Relaxed crystal structures

PtGe3 (Pm-3m), relaxed in r2SCAN:
{"group": "Pm-3m", "cell": {"a": 6.037}, "sites": [["Pt", "3c", 0, 0.5, 0.5], ["Ge", "1b", 0.5, 0.5, 0.5], ["Ge", "8g", 0.2273, 0.2273, 0.2273]]}

PtGe3 (Im-3), relaxed in r2SCAN:
{"group": "Im-3", "cell": {"a": 8.648}, "sites": [["Pt", "8c", 0.25, 0.25, 0.25], ["Ge", "24g", 0, 0.1456, 0.3489]]}

PtGe3 (R-3m), relaxed in r2SCAN:
{"group": "R-3m", "cell": {"a": 4.028, "c": 34.612}, "sites": [["Pt", "6c", 0, 0, 0.3857], ["Ge", "6c", 0, 0, 0.3083], ["Ge", "6c", 0, 0, 0.0836], ["Ge", "6c", 0, 0, 0.1552]]}

Pt2Ge3 (P63/mmc), no spin, relaxed in r2SCAN:
{"group": "P6_3/mmc", "cell": {"a": 4.058, "c": 12.465}, "sites": [["Pt", "4f", "1/3", "2/3", 0.1402], ["Ge", "2b", 0, 0, 0.25], ["Ge", "4f", "1/3", "2/3", 0.9322]]}

PtGe3 (P-3m1), relaxed in r2SCAN:
{"group": "P-3m1", "cell": {"a": 4.025, "c": 112.773}, "sites": [["Pt", "2d", "1/3", "2/3", 0.0156], ["Pt", "2d", "1/3", "2/3", 0.0399], ["Pt", "2d", "2/3", "1/3", 0.0712], ["Pt", "2d", "2/3", "1/3", 0.0955], ["Pt", "2d", "1/3", "2/3", 0.1268], ["Pt", "2d", "1/3", "2/3", 0.1511], ["Pt", "2d", "2/3", "1/3", 0.1823], ["Pt", "2d", "2/3", "1/3", 0.2066], ["Pt", "2d", "1/3", "2/3", 0.2377], ["Pt", "2d", "1/3", "2/3", 0.262], ["Ge", "2d", "2/3", "1/3", 0.0074], ["Ge", "2c", 0, 0, 0.0278], ["Ge", "2d", "2/3", "1/3", 0.0481], ["Ge", "2d", "1/3", "2/3", 0.063], ["Ge", "2c", 0, 0, 0.0833], ["Ge", "2d", "1/3", "2/3", 0.1037], ["Ge", "2d", "2/3", "1/3", 0.1185], ["Ge", "2c", 0, 0, 0.1389], ["Ge", "2d", "2/3", "1/3", 0.1593], ["Ge", "2d", "1/3", "2/3", 0.1742], ["Ge", "2c", 0, 0, 0.1946], ["Ge", "2d", "1/3", "2/3", 0.215], ["Ge", "2d", "2/3", "1/3", 0.23], ["Ge", "2c", 0, 0, 0.251], ["Ge", "2d", "2/3", "1/3", 0.2713], ["Ge", "2d", "2/3", "1/3", 0.293], ["Ge", "2c", 0, 0, 0.3001], ["Ge", "2c", 0, 0, 0.3219], ["Ge", "2d", "1/3", "2/3", 0.3292], ["Ge", "2d", "1/3", "2/3", 0.3512], ["Ge", "2c", 0, 0, 0.3585], ["Ge", "2c", 0, 0, 0.3803], ["Ge", "2d", "2/3", "1/3", 0.3875], ["Ge", "2d", "2/3", "1/3", 0.4093], ["Ge", "2d", "1/3", "2/3", 0.4165], ["Ge", "2d", "1/3", "2/3", 0.4383], ["Ge", "2c", 0, 0, 0.4456], ["Ge", "2c", 0, 0, 0.4674], ["Ge", "2d", "2/3", "1/3", 0.4746], ["Ge", "2d", "2/3", "1/3", 0.4964]]}

PtGe2 (Pnnm), no spin, relaxed in r2SCAN:
{"group": "Pnnm", "cell": {"a": 6.227, "b": 5.763, "c": 2.962}, "sites": [["Pt", "2a", 0, 0, 0], ["Ge", "4g", 0.3732, 0.168, 0]]}

PtGe2 (Fm-3m), no spin, relaxed in r2SCAN:
{"group": "Fm-3m", "cell": {"a": 6.016}, "sites": [["Pt", "4a", 0, 0, 0], ["Ge", "8c", 0.25, 0.25, 0.25]]}

PtGe3 (C2/m), relaxed in r2SCAN:
{"group": "C2/m", "cell": {"a": 142.589, "b": 3.874, "c": 5.66, "beta": 89.38}, "sites": [["Pt", "4i", 0.2418, 0, 0.4978], ["Pt", "4i", 0.237, 0, -0.001], ["Pt", "4i", 0.2206, 0.5, 0.0124], ["Pt", "4i", 0.2158, 0.5, 0.5137], ["Pt", "4i", 0.1994, 0, 0.5089], ["Pt", "4i", 0.1945, 0, 0.0113], ["Pt", "4i", 0.178, 0.5, 0.0255], ["Pt", "4i", 0.1736, 0.5, 0.5292], ["Pt", "4i", 0.1577, 0, 0.5241], ["Pt", "4i", 0.1516, 0, 0.0371], ["Ge", "4i", 0.246, 0.5, 0.8156], ["Ge", "4i", 0.2327, 0.5, 0.32], ["Ge", "4i", 0.2247, 0, 0.6929], ["Ge", "4i", 0.2115, 0, 0.1943], ["Ge", "4i", 0.2034, 0.5, 0.8254], ["Ge", "4i", 0.1901, 0.5, 0.3339], ["Ge", "4i", 0.1821, 0, 0.7083], ["Ge", "4i", 0.1687, 0, 0.1951], ["Ge", "4i", 0.1599, 0.5, 0.8179], ["Ge", "4i", 0.1478, 0.5, 0.3294], ["Ge", "4i", 0.1358, 0, 0.8519], ["Ge", "4i", 0.1339, 0.5, 0.5906], ["Ge", "4i", 0.1209, 0, 0.0857], ["Ge", "4i", 0.1201, 0.5, 0.3448], ["Ge", "4i", 0.1065, 0, 0.8507], ["Ge", "4i", 0.106, 0.5, 0.5935], ["Ge", "4i", 0.0922, 0, 0.0965], ["Ge", "4i", 0.0919, 0.5, 0.3534], ["Ge", "4i", 0.078, 0, 0.8573], ["Ge", "4i", 0.0778, 0.5, 0.601], ["Ge", "4i", 0.0638, 0, 0.1047], ["Ge", "4i", 0.0637, 0.5, 0.3609], ["Ge", "4i", 0.0496, 0, 0.8647], ["Ge", "4i", 0.0495, 0.5, 0.6087], ["Ge", "4i", 0.0354, 0, 0.1125], ["Ge", "4i", 0.0354, 0.5, 0.3684], ["Ge", "4i", 0.0212, 0, 0.8722], ["Ge", "4i", 0.0212, 0.5, 0.6164], ["Ge", "4i", 0.0071, 0, 0.1202], ["Ge", "4i", 0.0071, 0.5, 0.376]]}

PtGe3 (Cmcm), relaxed in r2SCAN:
{"group": "Cmcm", "cell": {"a": 2.798, "b": 11.704, "c": 8.943}, "sites": [["Pt", "4a", 0, 0, 0], ["Ge", "4c", 0, 0.1098, 0.25], ["Ge", "8f", 0, 0.3285, 0.0975]]}

PtGe3 (P21/m), no spin, relaxed in r2SCAN:
{"group": "P2_1/m", "cell": {"a": 4.472, "b": 7.793, "c": 8.689, "beta": 99.08}, "sites": [["Pt", "2e", 0.0516, 0.25, 0.4672], ["Pt", "2e", 0.4443, 0.25, 0.0081], ["Ge", "2e", 0.0246, 0.25, 0.7716], ["Ge", "2e", 0.9774, 0.25, 0.1692], ["Ge", "4f", 0.3175, 0.515, 0.5906], ["Ge", "4f", 0.3515, 0.5255, 0.1572]]}

PtGe3 (R-3m), relaxed in r2SCAN:
{"group": "R-3m", "cell": {"a": 4.01, "c": 204.995}, "sites": [["Pt", "6c", 0, 0, 0.114], ["Pt", "6c", 0, 0, 0.1274], ["Pt", "6c", 0, 0, 0.1753], ["Pt", "6c", 0, 0, 0.1887], ["Pt", "6c", 0, 0, 0.2365], ["Pt", "6c", 0, 0, 0.2499], ["Ge", "6c", 0, 0, 0.0663], ["Ge", "6c", 0, 0, 0.0782], ["Ge", "6c", 0, 0, 0.1012], ["Ge", "6c", 0, 0, 0.1401], ["Ge", "6c", 0, 0, 0.1626], ["Ge", "6c", 0, 0, 0.2014], ["Ge", "6c", 0, 0, 0.224], ["Ge", "6c", 0, 0, 0.287], ["Ge", "6c", 0, 0, 0.2991], ["Ge", "6c", 0, 0, 0.3193], ["Ge", "6c", 0, 0, 0.3313], ["Ge", "6c", 0, 0, 0.3515], ["Ge", "6c", 0, 0, 0.3635], ["Ge", "6c", 0, 0, 0.3837], ["Ge", "6c", 0, 0, 0.3957], ["Ge", "6c", 0, 0, 0.4228], ["Ge", "6c", 0, 0, 0.4539], ["Ge", "6c", 0, 0, 0.4846]]}
